Relaxed structures from a DFT study of an O vacancy near the interface of amorphous La2O3 on amorphous SiO2

They can include metastable forms and reference structures, such as a clean host or a free molecule. Learned potentials proposed many of the starting structures, and made any amorphous part.

A reaction's end (HLa36O123Si35, charge +1), relaxed in r2SCAN:
195
Lattice="11 0 0 0 11 0 0 0 26.0342" pbc="T T T"
O 4.684 5.714 0.076
La 4.825 10.469 0.053
O 5.697 8.11 0.253
La 1.285 0.902 0.435
O 0.892 8.155 0.356
O 7.37 10.82 0.51
La 8.684 2.94 0.746
O 9.923 0.416 0.808
O 0.083 3.334 0.833
O 2.697 3.367 0.773
La 10.292 6.336 0.863
O 2.954 10.536 1.119
La 2.797 6.933 1.269
O 6.048 3.154 1.444
O 8.724 4.912 2.163
La 7.198 9.012 2.338
O 5.352 10.563 2.425
O 0.932 6.027 2.488
La 6.346 5.264 2.566
O 9.441 8.236 2.623
O 8.535 2.029 2.849
O 1.267 1.112 2.933
O 3.996 5.612 2.885
La 10.034 0.106 3.27
La 2.52 3.73 3.297
O 2.711 8.25 3.285
La 6.253 1.563 3.413
La 3.035 10.668 3.497
O 6.371 7.382 3.777
La 0.352 7.654 4.013
O 3.973 2.157 4.053
La 9.346 3.917 4.319
O 6.797 3.984 4.408
O 8.041 10.165 4.435
O 0.512 9.899 4.731
La 4.012 7.03 4.781
O 0.782 3.79 4.942
O 9.964 1.636 5.082
La 7.996 8.029 5.549
O 3.528 4.874 5.604
O 9.336 6.052 5.591
O 6.309 1.363 5.814
La 1.095 1.574 5.855
O 1.794 7.33 5.944
O 2.927 10.84 6.036
La 5.326 3.506 6.191
La 8.408 0.749 6.468
La 1.471 5.164 6.817
La 1.348 9.398 6.994
O 8.686 3.008 7.541
O 10.664 0.101 7.621
La 4.752 10.704 7.587
O 1.452 2.861 7.758
O 8.812 8.14 7.789
La 8.647 5.697 7.968
O 4.888 2.016 8.226
O 6.222 4.801 8.199
O 7.225 10.91 8.482
O 10.865 5.415 8.612
O 2.885 9.736 8.636
O 2.889 5.443 8.858
H 6.761 10.196 9
La 4.901 6.727 9.135
La 7.024 2.707 9.206
La 10.524 2.934 9.236
La 9.528 9.868 9.313
La 3.15 3.001 9.398
O 5.529 9.091 9.608
O 8.584 4.433 10.111
O 9.153 1.325 10.201
La 1.223 6.139 10.475
O 0.286 8.702 10.608
O 1.16 3.761 10.755
O 2.56 1.225 10.884
La 2.711 9.831 10.904
O 6.205 6.567 11.133
O 3.298 7.33 11.136
O 4.191 3.815 11.519
O 8.576 9.796 11.501
O 6.562 2.392 11.562
La 6.404 8.87 11.669
La 8.058 5.305 12.123
La 8.585 1.146 12.328
Si 5.413 3.167 12.393
O 4.79 10.519 12.38
La 2.013 2.616 12.591
O 10.688 6.262 12.637
La 4.293 6.107 12.832
La 10.302 8.753 12.801
O 0.076 1.483 13.112
O 1.565 9.727 13.148
O 6.031 4.428 13.191
O 1.984 5.092 13.21
O 8.889 3.372 13.28
O 4.628 2.069 13.351
O 8.208 7.552 13.378
Si 4.758 0.46 13.671
Si 0.6 5.646 13.836
O 5.696 7.719 13.891
O 9.581 10.699 14.117
O 3.39 0.216 14.51
O 6.152 0.295 14.536
Si 10.665 0.813 14.542
Si 7.146 7.734 14.601
Si 2.098 10.226 14.577
O 10.795 4.518 14.698
Si 9.496 3.517 14.763
O 0.966 6.889 14.886
O 0.944 0.136 15.31
O 9.979 2.075 15.363
O 3.535 6.366 15.421
O 2.556 8.915 15.427
O 7.406 9.141 15.378
O 8.308 4.126 15.703
O 7.402 6.593 15.727
Si 2.242 7.376 15.759
Si 6.723 10.509 15.858
O 5.645 4.75 16.175
Si 7.24 5.138 16.379
Si 4.236 5.408 16.599
O 7.8 0.4 16.677
O 5.453 10.221 16.822
O 3.098 4.303 16.931
O 2.077 7.295 17.369
O 0.947 2.905 17.719
O 4.476 6.387 17.866
Si 8.273 1.141 18.03
O 7.585 5.16 17.973
O 9.882 1.321 18.124
O 7.554 2.585 18.162
Si 2.361 3.547 18.161
Si 3.333 7.418 18.409
Si 5.182 9.875 18.373
O 3.908 8.906 18.478
O 3.386 2.388 18.612
Si 10.742 2.546 18.749
O 9.742 3.816 18.927
Si 8.12 3.929 18.88
O 6.518 9.16 18.995
O 4.834 0.236 19.182
O 7.842 0.344 19.361
O 1.959 4.563 19.37
Si 3.764 1.297 19.738
O 2.878 6.955 19.863
Si 7.571 9.898 19.99
O 2.437 0.508 20.224
O 0.386 2.165 20.197
O 9.01 9.183 20.239
O 7.569 4.042 20.393
Si 2.513 5.535 20.535
Si 1.104 0.971 21.034
O 4.408 2.142 20.971
O 3.852 4.807 21.07
O 0.037 10.773 21.104
O 0.306 8.179 21.212
Si 10.239 9.392 21.3
O 6.757 10.076 21.374
Si 4.39 3.505 21.836
O 1.499 5.924 21.75
Si 7.432 3.792 21.972
Si 1.319 7.473 22.265
O 2.839 8.101 22.277
O 8.012 2.338 22.438
O 5.86 3.824 22.394
O 1.628 1.472 22.486
O 8.137 4.989 22.778
O 9.551 9.427 22.755
Si 6.297 10.034 22.89
O 3.47 3.293 23.158
O 4.748 9.651 23.174
Si 3.837 8.341 23.503
O 6.403 0.501 23.565
Si 2.432 2.139 23.721
O 7.176 8.948 23.705
Si 7.572 1.62 23.835
O 0.8 7.762 23.769
O 4.836 7.129 23.868
Si 8.766 8.672 23.922
O 9.059 7.101 23.981
Si 8.34 5.659 24.23
O 8.823 0.838 24.531
O 1.33 2.933 24.631
O 3.349 1.294 24.757
O 0.92 10.323 24.777
O 6.996 2.686 24.872
O 3.003 8.652 24.881
O 6.926 6.007 24.975
Si 1.287 8.805 24.976
O 9.214 4.84 25.264
Si 5.561 6.818 25.312
O 9.158 9.282 25.369
La 4.845 3.424 25.604
O 1.367 5.465 25.791
Si 8.819 10.817 25.838
Si 1.342 3.893 26.015

A reaction's end (HLa36O123Si35, charge +1), relaxed in HSE06:
195
Lattice="11 0 0 0 11 0 0 0 26.0342" pbc="T T T"
Si 1.314 3.946 0.084
La 4.91 10.482 0.107
O 0.897 8.237 0.3
O 5.644 8.153 0.296
La 1.324 0.911 0.436
O 7.387 10.828 0.605
O 9.935 0.498 0.837
La 8.694 3.065 0.798
O 0.054 3.309 0.869
O 2.669 3.433 0.888
La 10.269 6.523 0.923
O 3.018 10.499 1.128
La 2.756 7.118 1.315
O 5.902 3.402 1.591
O 8.718 5 2.239
O 9.527 8.305 2.531
O 5.385 10.684 2.506
O 0.875 6.212 2.608
La 7.279 9.135 2.577
La 6.356 5.475 2.739
O 1.226 0.992 2.84
O 8.439 2.066 2.873
O 4.034 5.894 2.933
La 10.073 0.233 3.253
La 2.631 4.067 3.348
O 2.597 8.356 3.334
La 6.197 1.774 3.382
La 3.067 10.633 3.476
O 6.353 7.61 4.043
La 0.269 7.757 4.144
La 9.385 4.107 4.331
O 3.584 2.236 4.385
O 6.722 4.127 4.462
O 8.23 10.096 4.523
O 0.852 3.953 4.877
La 3.98 7.366 4.939
O 0.709 10.132 4.901
O 10.096 1.818 4.977
La 1.264 1.743 5.539
O 6.359 1.53 5.647
O 3.626 5.107 5.61
O 9.344 6.19 5.555
O 3.624 9.795 5.893
La 7.836 8.247 5.994
O 1.69 7.439 6.109
La 5.276 3.547 6.259
La 8.445 0.934 6.367
La 1.604 5.182 6.873
H 5.567 7.821 6.956
La 1.546 9.607 7.003
O 7.497 10.152 7.494
O 1.658 2.729 7.565
O 8.761 3.063 7.55
O 10.66 0.251 7.689
La 5.087 10.437 7.665
La 8.814 5.569 7.98
O 8.932 7.846 8.03
O 6.288 4.838 8.075
O 5.165 1.868 8.269
O 10.97 5.059 8.606
O 2.905 10.712 8.606
O 2.918 5.431 8.799
La 10.644 2.585 8.948
La 4.883 6.533 9.195
La 9.428 9.829 9.15
La 3.133 2.168 9.346
La 7.065 2.877 9.285
O 5.063 8.937 9.65
O 8.931 1.31 9.988
O 8.48 4.554 10.195
La 1.337 5.662 10.499
O 0.339 8.909 10.46
O 1.234 3.337 10.627
La 2.721 9.657 10.815
O 2.631 0.914 11.17
O 6.144 6.516 11.191
O 3.222 7.065 11.158
O 4.175 3.574 11.335
O 8.506 9.764 11.345
O 6.543 2.224 11.547
La 6.379 8.804 11.614
La 8.592 1.101 12.194
La 8.034 5.308 12.205
Si 5.362 3.026 12.302
O 4.855 10.392 12.402
La 2.027 2.473 12.621
O 10.674 6.221 12.606
La 10.327 8.733 12.582
La 4.303 6.032 12.856
O 0.022 1.415 13.021
O 5.944 4.315 13.081
O 1.92 4.966 13.104
O 1.577 9.573 13.068
O 4.598 1.969 13.324
O 8.816 3.291 13.258
O 8.208 7.628 13.324
Si 4.745 0.365 13.66
Si 0.572 5.562 13.789
O 5.72 7.677 13.861
O 9.542 10.614 13.972
Si 10.617 0.716 14.435
O 3.35 0.111 14.452
Si 2.07 10.11 14.493
O 6.099 0.25 14.582
O 10.758 4.424 14.624
Si 7.168 7.74 14.573
Si 9.465 3.419 14.719
O 0.987 6.739 14.878
O 0.896 0.024 15.186
O 9.962 1.972 15.29
O 3.545 6.291 15.412
O 2.521 8.819 15.374
O 7.362 9.106 15.437
O 7.48 6.527 15.618
O 8.319 4.051 15.7
Si 2.236 7.287 15.738
Si 6.712 10.501 15.895
O 5.686 4.752 16.175
Si 7.289 5.114 16.356
Si 4.269 5.381 16.61
O 7.805 0.426 16.658
O 5.482 10.25 16.913
O 3.156 4.264 16.973
O 2.091 7.25 17.349
O 0.969 2.893 17.733
O 4.499 6.394 17.847
O 7.636 5.173 17.95
Si 8.274 1.164 18.016
O 9.882 1.343 18.128
O 7.57 2.612 18.197
Si 2.379 3.53 18.19
Si 3.342 7.409 18.386
Si 5.172 9.874 18.443
O 3.899 8.899 18.467
O 3.38 2.365 18.667
Si 10.755 2.554 18.758
O 9.774 3.838 18.921
Si 8.157 3.959 18.892
O 6.486 9.152 19.101
O 4.799 0.211 19.274
O 7.82 0.347 19.32
O 1.958 4.562 19.375
Si 3.753 1.299 19.815
O 2.886 6.952 19.839
Si 7.576 9.935 20.017
O 0.379 2.185 20.215
O 9.025 9.239 20.244
O 2.426 0.538 20.331
O 7.647 4.103 20.422
Si 2.503 5.551 20.527
O 4.412 2.17 21.019
Si 1.089 1.03 21.109
O 3.829 4.824 21.08
O 0.32 8.248 21.189
O 0.02 10.838 21.199
Si 10.238 9.439 21.32
O 6.827 10.192 21.42
O 1.491 5.976 21.728
Si 4.397 3.546 21.857
Si 7.449 3.883 22.002
Si 1.335 7.53 22.229
O 2.854 8.151 22.236
O 5.869 3.906 22.365
O 1.605 1.59 22.544
O 8.005 2.449 22.543
O 8.113 5.083 22.84
O 9.528 9.424 22.759
Si 6.291 10.152 22.906
O 4.738 9.753 23.11
O 3.506 3.353 23.199
Si 3.849 8.434 23.455
O 6.364 0.611 23.601
O 0.813 7.819 23.73
Si 2.439 2.237 23.775
O 4.881 7.258 23.832
O 7.152 9.094 23.772
Si 7.522 1.724 23.919
Si 8.732 8.761 23.964
O 8.965 7.187 24.088
Si 8.267 5.736 24.308
O 8.765 0.936 24.614
O 1.366 3.058 24.693
O 0.941 10.392 24.744
O 3.337 1.389 24.821
O 3.009 8.726 24.826
Si 1.303 8.874 24.92
O 6.93 2.748 24.991
O 6.826 6.02 25.032
Si 5.483 6.895 25.317
O 9.152 4.95 25.357
O 9.185 9.388 25.378
La 4.782 3.564 25.691
Si 8.813 10.891 25.897
O 1.308 5.524 25.97
O 4.495 5.838 26.029

A reaction's end (HLa36O123Si35, charge +1), relaxed in HSE06:
195
Lattice="11 0 0 0 11 0 0 0 26.0342" pbc="T T T"
Si 1.321 3.893 0.06
La 4.855 10.463 0.064
O 5.671 8.124 0.265
O 0.94 8.184 0.317
La 1.295 0.887 0.454
O 7.379 10.82 0.581
O 9.945 0.409 0.841
La 8.679 3.006 0.754
O 2.691 3.383 0.841
O 0.078 3.258 0.874
La 10.283 6.477 0.889
O 2.979 10.508 1.105
La 2.756 6.974 1.343
O 6.097 3.284 1.539
O 8.758 4.991 2.19
La 7.202 9.004 2.431
O 5.353 10.606 2.433
O 0.849 6.136 2.575
O 9.475 8.333 2.589
O 8.583 2.06 2.832
La 6.462 5.302 2.793
O 4.077 5.688 2.907
O 1.295 0.99 2.961
La 10.043 0.068 3.286
La 2.693 3.783 3.324
O 2.718 8.278 3.34
La 6.345 1.538 3.421
La 3.08 10.596 3.45
O 6.396 7.49 3.995
O 4.156 2.319 4.106
La 9.6 3.92 4.19
La 0.17 7.603 4.195
O 7.901 10.302 4.349
O 6.992 4.052 4.573
La 3.965 7.082 4.843
O 0.958 3.662 4.88
O 0.422 9.863 4.855
O 10.022 1.661 5.051
O 3.533 4.917 5.612
O 10.004 5.782 5.664
O 6.253 1.395 5.83
La 1.136 1.53 5.806
O 1.804 7.357 6.047
La 7.521 8.6 5.957
O 2.97 10.879 5.978
La 5.322 3.526 6.145
La 8.427 1.03 6.511
La 1.397 5.136 6.748
La 1.42 9.438 7.022
La 4.82 10.845 7.44
O 8.693 3.112 7.612
O 7.319 10.276 7.617
O 10.603 0.029 7.658
La 8.8 5.652 7.749
O 1.388 2.808 7.763
O 8.838 7.943 7.785
O 6.231 4.932 8.159
O 4.956 2.109 8.258
O 10.9 5.329 8.646
O 2.995 9.918 8.646
H 6.444 9.262 8.836
O 2.896 5.362 8.887
La 4.882 6.617 9.117
La 9.342 9.809 9.151
La 10.502 2.925 9.259
La 6.987 2.977 9.274
La 3.085 2.928 9.377
O 5.782 8.993 9.505
O 8.891 1.338 10.027
O 8.568 4.502 10.173
La 1.242 6.077 10.451
O 0.265 8.787 10.527
O 1.132 3.738 10.763
O 2.486 1.23 10.917
La 2.555 9.862 10.857
O 3.301 7.351 11.087
O 6.148 6.56 11.202
O 8.485 9.796 11.426
O 4.151 3.796 11.497
O 6.515 2.397 11.568
La 6.407 8.824 11.772
La 8.527 1.152 12.215
La 8.026 5.33 12.16
O 4.796 10.496 12.34
Si 5.359 3.16 12.395
La 1.978 2.633 12.598
O 10.66 6.313 12.633
La 10.257 8.781 12.681
La 4.266 6.117 12.813
O 0.024 1.478 13.018
O 1.494 9.668 13.114
O 5.964 4.424 13.188
O 1.95 5.128 13.156
O 4.579 2.044 13.336
O 8.821 3.349 13.251
O 8.154 7.631 13.363
Si 4.716 0.431 13.636
Si 0.571 5.662 13.811
O 5.68 7.706 13.935
O 9.519 10.709 14.002
O 3.328 0.168 14.432
Si 10.611 0.803 14.444
O 6.082 0.265 14.537
Si 2.035 10.187 14.529
O 10.768 4.488 14.608
Si 7.134 7.754 14.634
Si 9.465 3.497 14.715
O 0.941 6.835 14.922
O 0.88 0.117 15.223
O 9.964 2.059 15.295
O 3.517 6.351 15.421
O 2.5 8.891 15.392
O 7.364 9.156 15.424
O 8.313 4.126 15.685
O 7.46 6.593 15.712
Si 2.22 7.354 15.764
Si 6.691 10.541 15.876
O 5.67 4.788 16.182
Si 7.269 5.148 16.383
O 7.782 0.467 16.635
Si 4.25 5.422 16.603
O 5.455 10.275 16.88
O 3.141 4.298 16.957
O 2.084 7.309 17.373
O 0.979 2.902 17.728
O 4.49 6.423 17.847
Si 8.28 1.177 18
O 7.627 5.178 17.971
O 9.889 1.352 18.096
O 7.574 2.62 18.18
Si 2.387 3.547 18.18
Si 3.342 7.435 18.407
Si 5.181 9.896 18.422
O 3.91 8.922 18.487
O 3.402 2.388 18.643
Si 10.762 2.555 18.747
O 9.779 3.838 18.911
Si 8.162 3.957 18.893
O 6.51 9.171 19.043
O 4.825 0.239 19.248
O 7.846 0.35 19.303
O 1.971 4.569 19.374
Si 3.764 1.314 19.79
O 2.899 6.953 19.854
Si 7.592 9.932 19.989
O 0.379 2.174 20.203
O 9.036 9.233 20.233
O 2.434 0.541 20.279
O 7.649 4.078 20.417
Si 2.513 5.548 20.538
O 4.407 2.168 21.01
Si 1.105 1.017 21.084
O 3.832 4.816 21.101
O 0.32 8.226 21.197
O 0.043 10.818 21.174
Si 10.249 9.429 21.314
O 6.818 10.167 21.381
O 1.489 5.96 21.731
Si 4.402 3.533 21.869
Si 7.46 3.838 21.995
Si 1.334 7.511 22.241
O 2.853 8.129 22.237
O 5.883 3.876 22.36
O 1.637 1.557 22.52
O 8.02 2.391 22.499
O 8.142 5.028 22.825
O 9.544 9.425 22.756
Si 6.303 10.105 22.875
O 4.75 9.715 23.088
O 3.521 3.321 23.215
Si 3.859 8.402 23.448
O 6.393 0.555 23.581
O 0.826 7.797 23.745
O 7.163 9.027 23.713
Si 2.455 2.192 23.771
O 4.881 7.219 23.821
Si 7.549 1.673 23.885
Si 8.742 8.72 23.936
O 8.996 7.148 24.033
Si 8.296 5.701 24.283
O 8.789 0.899 24.608
O 1.356 2.989 24.679
O 3.349 1.333 24.809
O 3.032 8.716 24.823
O 0.938 10.356 24.77
O 6.952 2.722 24.923
Si 1.326 8.844 24.943
O 6.857 6 25.003
O 9.183 4.92 25.332
Si 5.505 6.857 25.299
O 9.155 9.331 25.37
La 4.845 3.509 25.724
O 1.306 5.468 25.93
Si 8.813 10.845 25.89
O 4.532 5.787 26.013
